Relaxed structures: amorphous Ge32Te60Se8

A learned potential made each cell by melting and quenching, and DFT then relaxed it at 0 K.

A cell of the glass, with its volume free (32 Ge, 8 Se and 60 Te atoms), relaxed in r2SCAN+rVV10:
100
Lattice="14.8708 0 0 0 14.8708 0 0 0 14.8708" pbc="T T T"
Te 3.702 3.935 0.764
Te 8.047 14.099 0.841
Te 12.258 0.256 1.133
Te 7.1 9.216 1.086
Te 1.751 8.05 1.39
Ge 2.981 13.665 1.481
Te 5.464 0.574 1.726
Te 0.455 12.543 1.711
Te 11.872 4.339 1.814
Te 10.674 11.359 1.751
Te 14.7 3.997 1.931
Ge 14.502 9.563 1.999
Te 8.551 1.77 2.547
Te 12.662 7.659 2.545
Te 2.724 1.103 2.973
Te 8.493 4.604 3.084
Ge 4.398 12.606 3.394
Ge 10.994 9.401 3.478
Te 11.299 1.315 3.559
Te 7.034 12.525 3.709
Ge 6.172 9.381 4.046
Te 3.521 10.178 3.99
Se 9.056 8.212 4.145
Te 0.318 5.668 4.158
Te 5.314 6.78 4.203
Ge 6.65 0.3 4.491
Ge 14.489 10.07 4.622
Te 11.65 13.44 4.673
Te 2.474 4.142 4.898
Te 14.305 1.344 5.009
Te 0.797 12.355 5.233
Te 3.863 14.383 5.28
Ge 9.229 4.631 5.567
Te 12.049 10.506 5.629
Te 11.736 5.214 5.875
Te 5.925 2.915 6.113
Te 0.731 8.311 6.152
Te 10.103 2.26 6.466
Ge 9.826 8.197 6.531
Ge 6.28 10.318 6.452
Ge 13.646 14.061 6.494
Ge 0.963 2.767 6.585
Ge 2.548 10.472 6.596
Ge 5.731 6.577 6.703
Te 8.403 0.003 6.777
Se 8.612 10.423 7.089
Se 8.136 6.234 7.165
Te 4.904 12.379 7.358
Te 4.612 4.569 7.909
Te 0.263 4.832 8.034
Te 5.001 8.658 8.098
Ge 6.377 1.142 8.237
Te 2.322 1.209 8.169
Te 11.033 5.385 8.908
Te 12.912 1.418 9.078
Te 11.13 12.465 9.277
Ge 13.121 3.987 9.428
Te 8.183 2.742 9.562
Te 14.143 10.33 9.647
Ge 2.02 10.137 9.706
Ge 8.968 10.781 9.704
Ge 9.639 0.114 9.907
Ge 0.482 1.094 10.037
Te 7.319 13.495 10.132
Se 10.659 8.902 10.196
Ge 0.089 13.486 10.174
Te 14.289 7.65 10.424
Te 6.129 6.179 10.566
Te 2.655 12.704 10.651
Te 4.334 2.41 11.206
Te 2.626 4.765 11.276
Ge 6.642 3.684 11.413
Ge 12.025 11.131 11.474
Ge 0.675 3.002 11.704
Se 13.582 4.353 11.765
Te 10.272 5.165 11.757
Ge 9.763 7.644 12.014
Se 2.543 9.313 12.129
Te 6.379 10.101 12.138
Te 6.002 14.788 12.18
Ge 7.323 7.684 12.322
Se 10.177 0.225 12.364
Te 13.566 13.507 12.483
Ge 0.441 8.127 12.794
Te 8.716 11.486 12.787
Ge 2.423 11.593 13.038
Ge 8.18 0.672 13.506
Te 4.271 5.752 13.646
Te 2.479 0.104 13.862
Te 7.575 3.25 13.903
Te 0.355 1.86 14.038
Te 13.652 9.859 14.041
Ge 0.202 12.047 14.028
Se 10.66 8 14.208
Ge 4.889 1.965 14.255
Te 11.537 2.583 14.613
Te 0.368 6.232 14.705
Te 4.316 11.895 14.71
Te 6.922 6.687 14.799
Ge 9.388 9.928 14.845

A cell of the glass, with its volume free (32 Ge, 8 Se and 60 Te atoms), relaxed in r2SCAN+rVV10:
100
Lattice="14.8451 0 0 0 14.8451 0 0 0 14.8451" pbc="T T T"
Te 7.754 3.242 0.189
Te 1.131 10.625 0.163
Te 0.454 2.881 0.268
Te 2.94 13.873 0.431
Ge 10.126 4.676 0.499
Te 12.397 6.632 0.457
Se 4.108 3.744 0.574
Ge 10.251 14.839 0.745
Te 7.696 14.316 0.831
Ge 12.514 12.274 0.892
Te 5.007 12.185 1.319
Te 1.736 6.756 1.432
Ge 10.041 8.064 1.437
Te 11.386 2.31 1.505
Te 7.736 10.111 1.978
Te 13.835 10.306 2.016
Ge 6.817 6.019 2.355
Se 11.307 13.546 2.493
Ge 3.322 4.744 2.658
Se 0.408 1.262 2.78
Se 9.231 5.894 2.777
Te 13.135 5.604 2.878
Ge 2.239 14.561 2.868
Te 7.452 0.677 3.259
Ge 6.421 8.284 3.361
Te 11.243 9.467 3.54
Te 3.838 8.801 3.585
Ge 3.944 11.421 3.604
Ge 2.075 2.815 3.716
Te 1.546 12.34 4.056
Se 3.694 1.043 4.224
Te 5.531 4.551 4.17
Ge 12.857 7.695 4.53
Te 0.447 8.679 4.746
Te 8.951 11.622 5.098
Ge 7.255 13.676 5.064
Te 9.359 3.606 5.506
Te 12.144 3.711 5.615
Te 0.608 3.885 5.597
Se 11.12 0.004 5.739
Te 7.256 8.035 5.849
Te 5.152 12.243 5.796
Ge 4.42 7.214 6.118
Te 1.232 6.52 6.397
Te 0.05 0.573 6.48
Te 12.805 11.278 6.606
Te 11.659 7.002 6.753
Ge 10.668 12.774 6.782
Ge 2.628 14.648 6.778
Ge 9.566 1.444 6.886
Ge 7.249 10.505 7.039
Te 7.174 0.434 7.126
Te 3.511 9.545 7.302
Te 3.649 2.231 7.622
Ge 11.738 9.318 8.02
Ge 12.581 3.281 8.233
Te 4.859 5.864 8.564
Ge 14.634 1.951 8.664
Te 1.458 12.749 8.74
Te 0.521 8.986 8.842
Te 9.345 9.723 9.048
Te 9.126 6.53 9.13
Te 10.492 2.074 9.25
Te 1.833 3.519 9.227
Te 9.705 12.721 9.172
Ge 13.629 13.345 9.163
Ge 4.093 8.164 9.418
Te 13.38 5.287 9.692
Te 5.362 13.211 9.738
Ge 13.131 9.309 10.075
Se 6.008 9.065 10.569
Ge 11.084 5.999 10.714
Te 5.636 1.86 10.782
Ge 2.92 13.334 10.785
Te 14.107 0.629 10.865
Te 6.927 4.355 10.92
Te 2.042 7.793 11.031
Ge 5.404 11.214 11.416
Te 13.391 11.633 11.363
Te 8.253 0.478 11.796
Te 11.788 8.129 12.038
Ge 10.666 11.901 11.978
Te 2.167 0.653 12.069
Se 3.218 11.481 12.323
Te 11.032 3.904 12.417
Ge 8.539 3.028 12.484
Te 4.346 6.79 12.737
Te 0.739 4.542 12.803
Te 10.839 14.564 12.934
Te 7.455 11.533 13.007
Te 4.756 0.802 13.251
Te 8.441 7.216 13.701
Ge 13.047 1.731 14.134
Te 0.273 8.128 14.096
Ge 2.701 5.371 14.278
Ge 7.041 9.3 14.368
Te 4.448 8.99 14.495
Te 10.79 10.782 14.455
Te 14.084 13.966 14.514
Ge 6.289 5.5 14.726

A cell of the glass, with its volume free (32 Ge, 8 Se and 60 Te atoms), relaxed in r2SCAN+rVV10:
100
Lattice="14.8821 0 0 0 14.8821 0 0 0 14.8821" pbc="T T T"
Ge 2.19 0.298 0.117
Te 13.288 3.379 0.386
Te 1.084 9.118 0.447
Te 5.204 10.185 0.363
Te 4.248 6.007 0.514
Te 10.158 0.978 0.7
Te 9.145 9.704 1.155
Ge 9.12 13.557 1.174
Te 4.487 14.503 1.232
Ge 4.407 2.287 1.442
Ge 12.685 7.06 1.535
Te 6.818 3.395 1.661
Te 14.661 5.372 1.678
Te 13.669 13.478 1.69
Te 10.834 11.721 1.991
Te 10.55 5.734 2.213
Te 0.604 0.616 2.286
Te 6.871 6.963 2.75
Ge 8.604 1.48 2.844
Ge 5.55 9.223 2.77
Te 2.648 11.94 2.753
Se 7.594 14.136 2.926
Ge 9.288 7.887 3.042
Te 13.107 9.003 3.217
Te 3.139 8.416 3.426
Te 2.95 3.179 3.465
Te 11.815 2.204 3.694
Ge 2.833 14.39 3.719
Se 6.676 10.718 4.16
Te 0.81 11.187 4.705
Ge 4.205 6.182 4.797
Te 11.982 14.215 4.979
Ge 12.719 7.032 5.148
Te 14.057 2.78 5.348
Te 8.606 4.517 5.326
Te 1.378 5.83 5.271
Te 5.704 0.652 5.351
Ge 9.6 1.963 5.426
Te 10.488 8.694 5.374
Ge 3.841 2.406 5.827
Ge 2.919 9.406 5.919
Te 1.216 13.699 5.994
Ge 6.488 9.81 6.522
Te 12.671 11.936 6.605
Te 8.628 12.334 6.6
Se 4.774 7.82 6.662
Ge 12.855 0.938 6.85
Te 4.303 11.601 6.831
Ge 1.257 7.808 6.924
Ge 12.466 4.573 6.957
Se 4.721 4.309 7.061
Te 1.792 1.639 7.257
Ge 7.05 3.747 7.26
Se 8.894 7.84 7.27
Te 13.661 8.429 7.347
Te 7.168 1.159 7.674
Te 10.981 2.445 7.904
Ge 10.001 5.67 7.904
Ge 10.597 11.965 8.19
Ge 1.906 4.52 8.3
Ge 14.725 12.756 8.353
Se 13.944 0.185 8.792
Te 6.843 12.54 8.9
Te 14.155 4.291 9.045
Se 2.061 7.076 9.051
Te 3.347 10.795 9.344
Te 3.182 14.732 9.267
Te 7.898 4.763 9.567
Se 10.747 13.925 9.576
Ge 4.721 1.993 9.909
Ge 14.529 6.972 9.917
Te 10.908 10.049 9.934
Ge 8.483 7.499 10.433
Te 11.198 6.613 10.455
Ge 8.642 13.483 10.583
Ge 13.056 11.624 10.709
Te 2.804 3.781 10.832
Te 4.595 12.849 11.012
Te 0.169 9.873 11.19
Te 8.218 0.948 11.605
Te 6.157 9.47 11.723
Te 0.441 2.096 11.825
Te 11.359 4.147 11.777
Te 3.681 8.112 11.935
Te 5.536 0.786 12.245
Te 8.821 11.456 12.335
Te 0.781 6.08 12.475
Te 12.771 0.874 12.716
Ge 13.849 4.104 12.792
Ge 5.488 5.52 12.982
Te 7.584 7.371 13.067
Ge 14.574 8.353 13.279
Te 12.259 11.827 13.255
Te 1.443 13.347 13.337
Te 7.674 3.948 13.995
Te 12.119 7.945 14.031
Ge 13.818 13.727 13.959
Te 2.684 2.789 14.344
Te 7.38 12.801 14.281
Ge 3.468 8.353 14.524

A cell of the glass, with its volume free (32 Ge, 8 Se and 60 Te atoms), relaxed in r2SCAN+rVV10:
100
Lattice="15.1199 0 0 0 15.1199 0 0 0 15.1199" pbc="T T T"
Te 9.364 1.719 0.102
Te 11.821 5.42 0.05
Te 4.719 11.348 0.262
Te 6.353 2.781 0.537
Te 2.79 4.263 0.525
Te 3.768 8.319 0.847
Te 3.235 14.991 0.826
Te 14.793 7.272 0.886
Ge 14.684 12.876 1.025
Te 7.361 9.907 1.054
Ge 6.318 7.375 1.233
Ge 10.755 3.476 1.413
Ge 2.061 6.587 1.6
Ge 5.212 4.807 1.805
Te 9.835 8.544 1.851
Ge 1.145 2.767 1.961
Te 1.204 11.105 2.007
Ge 11.993 0.072 2.189
Ge 3.925 12.868 2.442
Te 10.135 11.854 2.687
Te 6.395 14.21 2.687
Se 12.416 2.416 2.758
Ge 7.179 1.936 3.003
Te 8.857 4.407 3.038
Se 13.809 13.877 2.988
Te 14.799 4.406 3.428
Te 2.291 1.049 3.533
Te 10.009 14.446 3.668
Te 13.149 9.136 3.931
Te 6.497 7.774 4.033
Te 1.75 6.127 4.123
Te 5.049 3.476 4.221
Ge 9.207 7.272 4.159
Te 0.93 11.734 4.738
Ge 11.358 10.826 4.76
Te 2.807 9.796 5.273
Ge 6.487 14.079 5.305
Ge 10.054 4.118 5.396
Se 11.938 5.601 5.364
Ge 6.192 5.551 5.481
Se 10.932 1.877 5.637
Te 1.343 2.743 5.818
Se 8.026 12.401 6.051
Te 4.083 13.666 6.148
Te 9.761 9.172 6.185
Te 7.107 1.308 6.337
Te 13.989 8.642 6.491
Te 12.271 12.591 6.453
Ge 11.712 7.448 6.931
Te 8.299 5.108 7.071
Ge 9.471 0.786 7.198
Te 4.271 6.294 7.191
Ge 9.882 13.423 7.181
Te 3.574 2.092 7.35
Ge 3.802 11.231 7.316
Se 6.012 10.1 7.438
Te 13.898 1.74 7.864
Te 0.707 5.3 8.356
Te 0.794 14.134 8.418
Ge 5.296 8.27 8.715
Ge 3.439 4.383 9.249
Te 1.462 11.494 9.177
Se 6.272 13.881 9.154
Te 11.002 6.602 9.296
Ge 2.689 0.581 9.354
Te 9.948 12.055 9.369
Te 12.279 0.221 9.549
Te 9.923 1.671 9.599
Ge 14.874 3.261 9.74
Te 6.347 3.45 9.774
Te 7.568 7.588 9.764
Ge 0.297 7.402 10
Te 13.9 11.154 10.269
Te 3.51 8.979 10.454
Ge 4.742 14.933 10.628
Ge 13.207 6.424 10.721
Ge 7.91 12.965 10.666
Te 1.846 2.405 11.098
Ge 3.667 6.431 11.204
Ge 7.084 5.521 11.306
Te 13.116 3.907 11.522
Te 7.004 10.885 11.888
Te 5.41 1.968 11.961
Te 9.34 4.721 12.219
Te 8.784 14.878 12.237
Te 1.242 6.127 12.289
Te 0.439 14.227 12.377
Se 4.017 13.653 12.506
Ge 14.689 11.786 12.633
Te 12.695 8.04 12.783
Te 5.439 6.166 13.207
Te 1.575 10.274 13.434
Ge 5.934 12.604 13.494
Ge 0.074 8.126 13.608
Te 9.346 6.424 14.561
Te 12.939 11.654 14.601
Te 7.886 13.792 14.653
Te 11.49 15.03 14.789
Ge 0.831 14.621 14.914
Te 14.848 1.832 15.114

A cell of the glass, with its volume free (32 Ge, 8 Se and 60 Te atoms), relaxed in r2SCAN+rVV10:
100
Lattice="14.8495 0 0 0 14.8495 0 0 0 14.8495" pbc="T T T"
Ge 3.901 7.461 0.006
Te 11.859 8.433 0.138
Ge 9.552 10.845 0.144
Te 11.884 12.407 0.073
Ge 12.838 6.043 0.275
Te 13.708 1.573 0.404
Se 8.033 6.622 0.489
Te 4.468 1.891 0.636
Ge 0.543 14.445 0.753
Te 0.741 9.85 0.861
Ge 7.177 1.32 0.999
Te 3.786 12.399 1.236
Ge 2.928 -0.001 1.52
Te 0.864 3.138 1.525
Ge 9.436 4.975 1.542
Ge 6.336 12.589 1.704
Te 10.507 0.484 2.054
Te 14.412 12.674 2.44
Ge 5.807 5.226 2.529
Te 4.035 7.966 2.545
Te 13.3 5.372 2.742
Te 6.731 10.279 2.72
Te 7.872 3.29 2.887
Te 1.393 7.067 2.915
Te 3.758 3.641 3.404
Te 10.731 6.437 3.36
Te 9.393 11.287 3.422
Se 6.595 14.259 3.443
Ge 8.956 13.91 3.655
Te 13.046 9.811 3.927
Ge 0.613 2.339 4.12
Te 2.64 0.307 4.183
Ge 11.424 1.47 4.355
Ge 1.298 12.868 4.384
Se 2.545 10.822 4.486
Se 13.696 0.719 4.626
Ge 2.524 5.544 4.759
Te 8.162 7.687 4.867
Ge 6.175 5.923 4.972
Te 11.891 12.172 4.967
Te 11.321 3.918 5.435
Te 9.889 14.817 5.928
Te 0.579 4.398 6.114
Te 4.104 7.087 6.144
Te 5.416 2.146 6.159
Te 14.024 8.689 6.213
Ge 1.176 10.388 6.406
Te 10.112 10.731 6.746
Te 0.187 12.777 6.73
Se 6.346 9.843 6.876
Te 7.131 4.518 7
Ge 8.596 6.785 7.348
Te 4.562 13.209 7.257
Se 12.566 2.712 7.451
Te 1.644 1.305 7.76
Ge 3.261 3.539 7.866
Te 11.16 6.52 8.118
Ge 4.616 10.835 8.242
Te 2.501 9.291 8.335
Te 0.176 6.336 8.39
Te 6.363 1.191 8.605
Te 8.118 9.165 8.603
Te 11.993 10.719 8.807
Ge 11.307 4.037 9.03
Ge 3.033 14.384 9.054
Te 12.544 0.256 9.345
Se 9.204 2.847 9.255
Te 8.597 13.559 9.726
Ge 0.159 2.681 9.905
Ge 10.129 0.838 10.141
Te 1.841 4.874 10.109
Te 5.505 6.687 10.12
Te 4.904 3.007 10.161
Te 1.587 12.651 10.236
Ge 10.531 12.013 10.595
Te 5.483 11.063 10.697
Ge 3.6 0.881 11.034
Ge 13.694 6.554 11.124
Te 12.678 4.072 11.293
Te 7.887 6.384 11.388
Ge 4.693 8.701 11.575
Te 2.064 8.853 11.615
Te 13.723 10.243 11.704
Te 12.274 13.643 11.87
Te 1.433 1.753 12.138
Te 9.548 10.138 12.181
Ge 11.798 8.441 12.315
Ge 3.297 12.103 12.297
Te 4.953 14.285 12.613
Te 10.466 0.827 12.753
Te 7.754 2.709 13.489
Se 0.58 13.255 13.518
Ge 7.071 5.223 13.623
Te 0.162 5.777 13.573
Te 4.46 5.089 13.894
Te 5.675 9.119 13.937
Ge 1.612 8.039 14.045
Ge 14.134 11.278 14.068
Te 11.027 4.235 14.409
Te 8.021 13.107 14.605

A cell of the glass, with its volume free (32 Ge, 8 Se and 60 Te atoms), relaxed in r2SCAN+rVV10:
100
Lattice="14.9226 0 0 0 14.9226 0 0 0 14.9226" pbc="T T T"
Ge 6.913 13.002 0.323
Te 13.556 13.687 0.337
Te 6.155 3.621 0.708
Te 2.661 12.813 0.827
Ge 12.497 1.023 0.955
Ge 3.541 3.743 1.034
Ge 0.893 0.07 1.092
Te 1.877 5.769 1.333
Te 5.605 10.91 1.346
Ge 5.425 1.19 1.503
Te 14.273 2.947 1.466
Se 9.47 11.592 1.538
Te 10.489 7.687 1.92
Se 9.896 4.379 2.038
Ge 12.498 9.389 1.976
Te 1.265 10.566 2.023
Ge 8.087 9.514 2.103
Ge 9.175 2.122 2.425
Te 14.6 8.003 2.717
Te 6.922 14.308 2.711
Te 3.361 1.958 2.967
Te 11.087 0.496 3.111
Ge 3.419 13.83 3.369
Te 12.273 11.511 3.584
Se 6.812 6.611 3.661
Te 0.682 14.334 3.793
Ge 14.873 11.824 3.885
Ge 8.538 4.943 3.954
Te 13.492 5.718 3.982
Te 2.963 5.779 4.365
Te 3.359 8.5 4.434
Te 7.62 2.542 4.485
Se 4.092 11.725 4.558
Te 8.301 10.214 4.692
Te 13.302 2.158 4.929
Ge 0.611 5.532 5.571
Ge 7.172 8.045 5.58
Te 10.32 5.668 5.673
Te 0.816 2.986 6.012
Te 0.905 11.349 6.283
Ge 4.893 13.051 6.344
Te 7.271 14.112 6.408
Te 3.488 0.296 6.467
Te 12.121 9.121 6.513
Te 4.866 8.48 6.765
Te 11.728 13.113 6.959
Te 11.675 2.382 7.183
Ge 8.439 6.608 7.176
Ge 13.497 11.19 7.356
Ge 5.769 1.206 7.564
Te 6.997 4.498 7.616
Te 0.849 7.087 7.707
Ge 13.249 7.529 8.243
Te 8.036 11.067 8.247
Ge 12.65 0.247 8.317
Te 3.483 3.67 8.254
Te 0.273 14.746 8.399
Se 11.839 5.684 8.741
Te 4.526 12.028 8.726
Ge 9.293 14.275 9.298
Te 9.343 7.406 9.454
Ge 5.136 14.559 9.492
Te 6.924 8.853 9.57
Ge 5.342 4.864 9.657
Ge 14.11 11.08 9.757
Te 1.284 3.878 9.891
Te 1.784 10.296 10.067
Te 10.382 2.977 10.262
Ge 1.135 1.337 10.372
Te 9.572 11.783 10.428
Ge 12.806 4.229 10.597
Te 12.954 8.802 10.564
Te 11.463 0.366 10.739
Te 4.284 7.014 10.652
Te 7.318 14.893 11.238
Te 3.264 0.144 11.291
Te 13.361 12.706 11.545
Te 0.591 8.253 11.677
Te 6.156 3.78 11.858
Te 5.304 11.218 12.111
Te 14.566 1.062 12.53
Ge 2.559 11.511 12.629
Ge 7.94 12.633 12.669
Te 9.536 5.488 12.851
Te 12.333 5.704 12.881
Ge 4.577 5.63 12.968
Se 9.175 9.506 13.093
Se 10.373 13.1 13.245
Te 0.894 5.566 13.534
Te 2.698 9.024 13.902
Se 2.893 2.475 14.034
Ge 0.572 2.999 14.038
Ge 5.265 9.491 14.116
Te 10.995 2.379 14.208
Te 4.881 14.612 14.327
Ge 9.127 7.512 14.438
Te 12.945 10.128 14.44
Ge 10.495 11.026 14.388
Te 6.462 7.14 14.654
Te 8.672 1.144 14.921
